Relaxed crystal structures

CaNi48Rh15 (P-6m2), relaxed in r2SCAN:
{"group": "P-6m2", "cell": {"a": 10.206, "c": 8.248}, "sites": [["Ca", "1a", 0, 0, 0], ["Rh", "3j", 0.4995, 0.5005, 0], ["Ni", "3j", 0.2517, 0.7483, 0], ["Ni", "3j", 0.7493, 0.2507, 0], ["Ni", "6l", 0.2625, 0.0077, 0], ["Rh", "1b", 0, 0, 0.5], ["Rh", "3k", 0.4996, 0.5004, 0.5], ["Ni", "3k", 0.2521, 0.7479, 0.5], ["Ni", "3k", 0.7538, 0.2462, 0.5], ["Ni", "6m", 0.2507, -0.0015, 0.5], ["Rh", "6n", 0.1651, 0.8349, 0.2449], ["Rh", "2i", "2/3", "1/3", 0.2533], ["Ni", "6n", 0.909, 0.091, 0.2597], ["Ni", "6n", 0.4148, 0.5852, 0.2503], ["Ni", "12o", 0.4171, 0.0853, 0.251]]}

YNi48Rh15 (P-6m2), relaxed in r2SCAN:
{"group": "P-6m2", "cell": {"a": 10.214, "c": 8.25}, "sites": [["Y", "1a", 0, 0, 0], ["Rh", "3j", 0.4993, 0.5007, 0], ["Ni", "3j", 0.2519, 0.7481, 0], ["Ni", "3j", 0.7489, 0.2511, 0], ["Ni", "6l", 0.2635, 0.0087, 0], ["Rh", "1b", 0, 0, 0.5], ["Rh", "3k", 0.4996, 0.5004, 0.5], ["Ni", "3k", 0.252, 0.748, 0.5], ["Ni", "3k", 0.7541, 0.2459, 0.5], ["Ni", "6m", 0.2504, -0.0023, 0.5], ["Rh", "6n", 0.1651, 0.8349, 0.2446], ["Rh", "2i", "2/3", "1/3", 0.2541], ["Ni", "6n", 0.9086, 0.0914, 0.2602], ["Ni", "6n", 0.4147, 0.5853, 0.2503], ["Ni", "12o", 0.4175, 0.0853, 0.2511]]}
